Relaxed structures from a DFT study of interstitial O at the P core of the Lomer edge dislocation in GaP (F-43m)

They can include metastable forms and reference structures, such as a clean host or a free molecule. Learned potentials proposed many of the starting structures, and made any amorphous part.

Carriers that the clean core traps (280 Ga and 280 P atoms, charge -2), relaxed in r2SCAN:
560
Lattice="19.1433 -19.3605 -1.9294 19.1434 19.3605 1.9258 0 0 15.4207" pbc="T T T"
Ga 19.162 -17.296 -0.002
P 21.182 -15.918 -0.003
P 17.377 -15.842 -0.002
Ga 19.666 -11.759 -0.002
Ga 23.494 -11.809 -0.003
Ga 15.91 -11.669 -0.002
Ga 12.145 -11.513 -0.001
P 25.491 -10.47 -0.003
P 21.602 -10.38 -0.002
P 10.207 -10.256 -0.001
P 14.076 -10.261 -0.001
P 17.822 -10.332 -0.002
Ga 8.293 -6.413 -0.001
Ga 12.121 -6.413 -0.001
Ga 15.876 -6.307 -0.001
Ga 19.603 -6.216 -0.002
Ga 23.467 -6.205 -0.002
Ga 31.31 -6.15 -0.003
Ga 27.391 -6.15 -0.002
P 10.207 -5.16 -0.001
P 6.458 -5.022 -0.001
P 13.957 -5.022 -0.001
P 17.663 -4.838 -0.002
P 21.48 -4.825 -0.002
P 25.371 -4.776 -0.002
P 33.331 -4.776 -0.004
P 29.351 -4.702 -0.003
Ga 8.996 -1.188 -0.001
Ga 11.418 -1.188 -0.001
Ga 5.318 -0.788 0
Ga 15.097 -0.788 -0.001
Ga 1.458 -0.709 0
Ga 18.957 -0.709 -0.002
Ga 22.849 -0.665 -0.002
Ga 35.853 -0.664 -0.004
Ga 26.778 -0.585 -0.003
Ga 31.921 -0.585 -0.003
P 18.78 -18.643 1.925
Ga 21.395 -14.551 1.925
Ga 17.597 -14.492 1.926
P 23.405 -13.205 1.925
P 19.553 -13.122 1.926
P 15.837 -12.991 1.926
Ga 10.207 -8.966 1.927
Ga 14.069 -8.968 1.926
Ga 17.828 -8.992 1.926
Ga 21.609 -8.99 1.926
Ga 25.487 -9.037 1.925
P 8.272 -7.703 1.927
P 12.141 -7.703 1.926
P 15.948 -7.623 1.926
P 19.695 -7.587 1.926
P 23.541 -7.612 1.925
P 27.413 -7.586 1.925
Ga 10.207 -3.88 1.927
Ga 6.574 -3.713 1.927
Ga 13.841 -3.713 1.926
Ga 17.475 -3.479 1.926
Ga 21.302 -3.447 1.925
Ga 25.247 -3.37 1.926
Ga 33.454 -3.37 1.924
Ga 29.35 -3.254 1.924
P 8.451 -2.427 1.926
P 11.964 -2.428 1.927
P 4.914 -2.127 1.927
P 15.501 -2.127 1.926
P 19.293 -2.061 1.926
P 23.159 -2.032 1.926
P 35.542 -2.031 1.923
P 27.168 -1.927 1.925
P 31.532 -1.927 1.925
Ga 7.857 1.831 1.927
Ga 12.558 1.831 1.927
Ga 3.882 2.015 1.928
Ga 16.533 2.016 1.926
Ga 20.396 2.064 1.926
Ga 24.154 2.128 1.925
Ga 34.546 2.128 1.925
Ga 27.697 2.556 1.927
Ga 31.001 2.556 1.924
P 10.207 2.979 1.927
P 5.989 3.329 1.927
P 14.426 3.329 1.926
P 18.377 3.443 1.927
P 22.18 3.519 1.925
P 25.756 3.768 1.925
P 32.943 3.768 1.924
P 29.35 4.107 1.925
Ga 8.269 7.408 1.927
Ga 12.146 7.408 1.926
Ga 16.064 7.551 1.926
Ga 19.891 7.602 1.925
Ga 23.647 7.692 1.925
Ga 27.412 7.848 1.925
P 10.207 8.869 1.927
P 14.067 8.891 1.927
P 17.955 8.981 1.926
P 21.735 9.03 1.926
P 25.481 9.1 1.925
Ga 19.955 13.145 1.926
Ga 23.682 13.054 1.925
Ga 16.091 13.157 1.926
P 18.078 14.536 1.926
P 21.895 14.523 1.925
Ga 19.162 -17.296 3.853
P 21.182 -15.918 3.852
P 17.377 -15.842 3.854
Ga 19.666 -11.759 3.853
Ga 23.494 -11.809 3.852
Ga 15.91 -11.669 3.853
Ga 12.145 -11.513 3.854
P 25.491 -10.47 3.852
P 21.602 -10.38 3.853
P 10.207 -10.256 3.854
P 14.076 -10.261 3.854
P 17.822 -10.332 3.853
Ga 8.293 -6.413 3.854
Ga 12.121 -6.413 3.854
Ga 15.876 -6.307 3.854
Ga 19.603 -6.216 3.853
Ga 23.467 -6.205 3.853
Ga 27.391 -6.148 3.852
Ga 31.31 -6.149 3.852
P 10.207 -5.16 3.854
P 6.458 -5.022 3.854
P 13.957 -5.022 3.854
P 17.663 -4.838 3.853
P 21.48 -4.825 3.853
P 25.371 -4.776 3.853
P 33.331 -4.775 3.851
P 29.351 -4.699 3.852
Ga 8.996 -1.188 3.854
Ga 11.419 -1.188 3.854
Ga 5.319 -0.788 3.855
Ga 15.097 -0.788 3.854
Ga 1.459 -0.709 3.855
Ga 18.957 -0.709 3.853
Ga 22.849 -0.665 3.854
Ga 35.853 -0.664 3.851
Ga 26.776 -0.586 3.852
Ga 31.922 -0.585 3.853
P 7.424 0.514 3.854
P 12.991 0.514 3.854
P 3.516 0.669 3.855
P 16.899 0.669 3.853
P 20.779 0.717 3.854
P 24.651 0.809 3.852
P 34.051 0.808 3.852
P 28.232 1.284 3.854
P 30.466 1.283 3.851
Ga 10.207 4.446 3.854
Ga 6.151 4.713 3.855
Ga 14.264 4.712 3.854
Ga 18.163 4.809 3.854
Ga 21.959 4.869 3.853
Ga 25.656 5.087 3.853
Ga 33.043 5.086 3.852
Ga 29.35 5.351 3.852
P 8.248 5.962 3.854
P 12.167 5.962 3.854
P 16.153 6.155 3.854
P 20.004 6.239 3.853
P 23.72 6.37 3.853
P 27.419 6.567 3.852
P 31.281 6.567 3.852
Ga 10.207 10.316 3.854
Ga 14.071 10.323 3.855
Ga 17.948 10.371 3.853
Ga 21.729 10.369 3.853
Ga 25.488 10.392 3.853
P 16.017 11.75 3.854
P 23.609 11.738 3.853
P 12.145 11.774 3.855
P 19.862 11.774 3.853
Ga 18.256 15.914 3.854
Ga 22.084 15.882 3.853
P 20.265 17.3 3.853
P 18.78 -18.643 5.78
Ga 21.395 -14.551 5.78
Ga 17.597 -14.491 5.781
P 23.405 -13.205 5.78
P 19.553 -13.122 5.781
P 15.837 -12.991 5.781
Ga 10.207 -8.966 5.782
Ga 14.069 -8.968 5.781
Ga 17.828 -8.992 5.781
Ga 21.609 -8.99 5.781
Ga 25.487 -9.037 5.779
P 8.272 -7.703 5.782
P 12.141 -7.703 5.781
P 15.948 -7.623 5.781
P 19.695 -7.587 5.781
P 23.541 -7.612 5.78
P 27.413 -7.586 5.78
Ga 10.207 -3.88 5.782
Ga 6.574 -3.713 5.782
Ga 13.841 -3.713 5.782
Ga 17.475 -3.479 5.781
Ga 21.302 -3.447 5.78
Ga 25.247 -3.37 5.781
Ga 33.453 -3.37 5.779
Ga 29.35 -3.254 5.781
P 8.451 -2.428 5.782
P 11.964 -2.428 5.782
P 4.914 -2.127 5.782
P 15.501 -2.127 5.781
P 19.293 -2.061 5.781
P 23.159 -2.032 5.781
P 35.542 -2.031 5.778
P 27.168 -1.927 5.78
P 31.532 -1.927 5.78
Ga 7.857 1.831 5.782
Ga 12.558 1.831 5.782
Ga 3.882 2.016 5.783
Ga 16.533 2.016 5.781
Ga 20.397 2.064 5.781
Ga 24.154 2.128 5.78
Ga 34.546 2.128 5.78
Ga 27.698 2.557 5.781
Ga 31.001 2.556 5.777
P 10.207 2.979 5.782
P 5.989 3.329 5.782
P 14.426 3.329 5.781
P 18.377 3.443 5.782
P 22.18 3.519 5.781
P 25.756 3.768 5.781
P 32.943 3.768 5.779
P 29.35 4.108 5.78
Ga 8.269 7.408 5.782
Ga 12.146 7.408 5.782
Ga 16.064 7.551 5.782
Ga 19.891 7.602 5.78
Ga 23.647 7.692 5.781
Ga 27.412 7.848 5.78
P 10.207 8.869 5.782
P 14.067 8.89 5.782
P 17.955 8.981 5.781
P 21.735 9.03 5.781
P 25.481 9.1 5.78
Ga 19.955 13.145 5.781
Ga 23.682 13.054 5.78
Ga 16.091 13.157 5.782
P 18.078 14.536 5.781
P 21.895 14.523 5.781
Ga 19.161 -17.296 7.708
P 21.182 -15.918 7.707
P 17.377 -15.842 7.709
Ga 19.666 -11.759 7.709
Ga 23.494 -11.809 7.708
Ga 15.91 -11.669 7.708
Ga 12.145 -11.513 7.709
P 25.491 -10.47 7.707
P 21.602 -10.38 7.709
P 10.207 -10.256 7.709
P 14.076 -10.261 7.709
P 17.822 -10.332 7.709
Ga 8.293 -6.413 7.71
Ga 12.121 -6.413 7.709
Ga 15.876 -6.307 7.709
Ga 19.603 -6.216 7.708
Ga 23.467 -6.205 7.708
Ga 31.31 -6.15 7.708
Ga 27.391 -6.15 7.708
P 10.207 -5.16 7.709
P 6.458 -5.022 7.71
P 13.957 -5.022 7.709
P 17.663 -4.838 7.709
P 21.48 -4.825 7.708
P 25.371 -4.776 7.709
P 33.331 -4.776 7.706
P 29.351 -4.702 7.708
Ga 8.996 -1.188 7.709
Ga 11.419 -1.188 7.71
Ga 5.318 -0.788 7.71
Ga 15.097 -0.788 7.709
Ga 1.458 -0.709 7.71
Ga 18.957 -0.709 7.708
Ga 22.849 -0.665 7.709
Ga 35.853 -0.664 7.706
Ga 26.778 -0.585 7.707
Ga 31.921 -0.585 7.707
P 7.423 0.514 7.71
P 12.991 0.514 7.709
P 3.516 0.669 7.71
P 16.899 0.669 7.708
P 20.779 0.717 7.709
P 24.651 0.808 7.708
P 34.05 0.808 7.707
P 28.232 1.285 7.709
P 30.467 1.284 7.706
Ga 10.207 4.446 7.71
Ga 6.151 4.713 7.71
Ga 14.264 4.713 7.709
Ga 18.163 4.809 7.709
Ga 21.959 4.87 7.708
Ga 25.656 5.087 7.708
Ga 33.043 5.087 7.707
Ga 29.35 5.351 7.707
P 8.248 5.962 7.71
P 12.166 5.962 7.709
P 16.153 6.155 7.709
P 20.003 6.24 7.708
P 23.719 6.37 7.708
P 27.419 6.567 7.708
P 31.281 6.567 7.707
Ga 10.207 10.316 7.709
Ga 14.071 10.323 7.709
Ga 17.948 10.371 7.708
Ga 21.729 10.369 7.708
Ga 25.488 10.392 7.708
P 16.017 11.75 7.709
P 23.609 11.738 7.708
P 12.145 11.774 7.709
P 19.862 11.774 7.708
Ga 18.256 15.914 7.709
Ga 22.084 15.882 7.708
P 20.265 17.3 7.709
P 18.779 -18.643 9.635
Ga 21.394 -14.551 9.635
Ga 17.597 -14.492 9.636
P 23.405 -13.205 9.635
P 19.553 -13.122 9.636
P 15.837 -12.991 9.636
Ga 10.207 -8.966 9.637
Ga 14.069 -8.968 9.636
Ga 17.828 -8.992 9.636
Ga 21.609 -8.99 9.636
Ga 25.487 -9.038 9.635
P 8.272 -7.703 9.637
P 12.141 -7.703 9.637
P 15.948 -7.623 9.636
P 19.695 -7.587 9.636
P 23.541 -7.612 9.636
P 27.413 -7.586 9.635
Ga 10.207 -3.88 9.637
Ga 6.574 -3.713 9.637
Ga 13.841 -3.713 9.637
Ga 17.475 -3.479 9.636
Ga 21.302 -3.447 9.636
Ga 25.247 -3.371 9.636
Ga 33.454 -3.37 9.634
Ga 29.35 -3.254 9.634
P 8.451 -2.428 9.637
P 11.964 -2.428 9.637
P 4.914 -2.127 9.637
P 15.501 -2.127 9.636
P 19.293 -2.061 9.636
P 23.159 -2.032 9.637
P 35.542 -2.031 9.634
P 27.168 -1.927 9.635
P 31.532 -1.928 9.635
Ga 7.857 1.831 9.637
Ga 12.558 1.831 9.637
Ga 3.882 2.016 9.638
Ga 16.533 2.016 9.636
Ga 20.397 2.064 9.637
Ga 24.154 2.128 9.635
Ga 34.546 2.128 9.635
Ga 27.698 2.557 9.637
Ga 31.001 2.556 9.634
P 10.207 2.979 9.637
P 5.989 3.329 9.637
P 14.426 3.329 9.636
P 18.377 3.443 9.637
P 22.18 3.519 9.635
P 25.756 3.768 9.636
P 32.943 3.768 9.634
P 29.35 4.108 9.635
Ga 8.269 7.408 9.637
Ga 12.146 7.408 9.637
Ga 16.064 7.551 9.637
Ga 19.891 7.602 9.636
Ga 23.647 7.692 9.636
Ga 27.412 7.848 9.635
P 10.207 8.869 9.637
P 14.067 8.891 9.637
P 17.955 8.981 9.636
P 21.735 9.03 9.636
P 25.481 9.1 9.636
Ga 19.955 13.145 9.636
Ga 23.682 13.054 9.636
Ga 16.091 13.157 9.637
P 18.078 14.536 9.636
P 21.895 14.523 9.636
Ga 19.161 -17.296 11.563
P 21.181 -15.918 11.563
P 17.376 -15.842 11.564
Ga 19.666 -11.759 11.564
Ga 23.493 -11.809 11.563
Ga 15.91 -11.669 11.564
Ga 12.145 -11.513 11.564
P 25.491 -10.47 11.562
P 21.602 -10.38 11.564
P 10.207 -10.256 11.565
P 14.076 -10.261 11.564
P 17.822 -10.332 11.564
Ga 8.294 -6.413 11.565
Ga 12.121 -6.413 11.564
Ga 15.876 -6.307 11.564
Ga 19.603 -6.216 11.564
Ga 23.467 -6.205 11.563
Ga 27.391 -6.148 11.563
Ga 31.31 -6.149 11.562
P 10.207 -5.16 11.565
P 6.458 -5.022 11.565
P 13.957 -5.022 11.564
P 17.663 -4.838 11.564
P 21.48 -4.825 11.563
P 25.371 -4.776 11.564
P 33.331 -4.775 11.562
P 29.351 -4.699 11.562
Ga 8.996 -1.188 11.564
Ga 11.419 -1.188 11.564
Ga 5.318 -0.788 11.565
Ga 15.097 -0.788 11.564
Ga 1.458 -0.709 11.566
Ga 18.957 -0.709 11.564
Ga 22.849 -0.665 11.564
Ga 35.853 -0.664 11.561
Ga 26.777 -0.586 11.563
Ga 31.922 -0.585 11.563
P 7.424 0.514 11.565
P 12.991 0.514 11.564
P 3.516 0.669 11.566
P 16.899 0.669 11.563
P 20.779 0.717 11.564
P 24.651 0.809 11.563
P 34.05 0.808 11.562
P 28.232 1.284 11.564
P 30.467 1.284 11.561
Ga 10.207 4.446 11.565
Ga 6.151 4.713 11.565
Ga 14.264 4.712 11.564
Ga 18.164 4.809 11.564
Ga 21.959 4.869 11.563
Ga 25.657 5.087 11.563
Ga 33.043 5.087 11.562
Ga 29.35 5.352 11.563
P 8.248 5.962 11.565
P 12.166 5.962 11.564
P 16.153 6.155 11.565
P 20.004 6.24 11.563
P 23.72 6.37 11.564
P 27.419 6.567 11.563
P 31.281 6.567 11.563
Ga 10.207 10.316 11.565
Ga 14.071 10.323 11.565
Ga 17.948 10.371 11.564
Ga 21.729 10.369 11.563
Ga 25.488 10.392 11.563
P 16.017 11.75 11.564
P 23.609 11.738 11.563
P 12.145 11.774 11.565
P 19.862 11.774 11.564
Ga 18.256 15.914 11.564
Ga 22.084 15.882 11.564
P 20.265 17.3 11.564
P 18.78 -18.643 13.491
Ga 21.394 -14.551 13.49
Ga 17.597 -14.491 13.492
P 23.405 -13.205 13.49
P 19.553 -13.122 13.491
P 15.837 -12.991 13.491
Ga 10.207 -8.966 13.492
Ga 14.069 -8.968 13.492
Ga 17.828 -8.992 13.491
Ga 21.609 -8.99 13.491
Ga 25.487 -9.037 13.49
P 8.272 -7.703 13.492
P 12.141 -7.703 13.492
P 15.948 -7.623 13.492
P 19.695 -7.587 13.491
P 23.541 -7.612 13.491
P 27.413 -7.586 13.49
Ga 10.207 -3.88 13.492
Ga 6.574 -3.713 13.492
Ga 13.841 -3.713 13.492
Ga 17.475 -3.479 13.491
Ga 21.302 -3.447 13.491
Ga 25.247 -3.371 13.492
Ga 33.453 -3.37 13.489
Ga 29.35 -3.254 13.491
P 8.451 -2.428 13.492
P 11.964 -2.428 13.492
P 4.914 -2.127 13.493
P 15.501 -2.127 13.492
P 19.293 -2.061 13.491
P 23.159 -2.032 13.492
P 35.542 -2.031 13.489
P 27.168 -1.927 13.49
P 31.532 -1.927 13.49
Ga 7.857 1.831 13.492
Ga 12.558 1.831 13.492
Ga 3.882 2.016 13.493
Ga 16.533 2.016 13.491
Ga 20.397 2.064 13.492
Ga 24.154 2.128 13.49
Ga 34.545 2.128 13.49
Ga 27.698 2.557 13.492
Ga 31.001 2.557 13.488
P 10.207 2.979 13.492
P 5.989 3.329 13.493
P 14.426 3.329 13.492
P 18.377 3.443 13.492
P 22.18 3.519 13.491
P 25.756 3.768 13.491
P 32.943 3.768 13.49
P 29.35 4.108 13.49
Ga 8.269 7.408 13.492
Ga 12.146 7.408 13.492
Ga 16.064 7.551 13.492
Ga 19.891 7.602 13.491
Ga 23.647 7.692 13.491
Ga 27.412 7.848 13.491
P 10.207 8.869 13.492
P 14.067 8.89 13.493
P 17.955 8.981 13.491
P 21.735 9.03 13.491
P 25.481 9.1 13.491
Ga 19.955 13.145 13.491
Ga 23.682 13.054 13.491
Ga 16.091 13.157 13.492
P 18.078 14.536 13.492
P 21.895 14.523 13.491
P 7.423 0.514 15.42
P 12.991 0.514 15.42
P 3.516 0.669 15.421
P 16.899 0.669 15.419
P 20.779 0.717 15.419
P 24.651 0.808 15.418
P 34.05 0.808 15.418
P 28.232 1.285 15.419
P 30.467 1.284 15.416
Ga 10.207 4.446 15.42
Ga 6.151 4.713 15.42
Ga 14.264 4.713 15.419
Ga 18.163 4.809 15.42
Ga 21.959 4.87 15.418
Ga 25.656 5.087 15.418
Ga 33.043 5.087 15.417
Ga 29.35 5.351 15.418
P 8.248 5.962 15.42
P 12.166 5.962 15.42
P 16.153 6.155 15.42
P 20.003 6.24 15.418
P 23.719 6.37 15.419
P 27.419 6.567 15.418
P 31.281 6.567 15.418
Ga 10.207 10.316 15.42
Ga 14.071 10.323 15.42
Ga 17.948 10.371 15.419
Ga 21.729 10.369 15.419
Ga 25.488 10.392 15.418
P 16.017 11.75 15.419
P 23.609 11.738 15.418
P 12.145 11.774 15.42
P 19.862 11.774 15.419
Ga 18.256 15.914 15.419
Ga 22.084 15.882 15.419
P 20.265 17.3 15.419
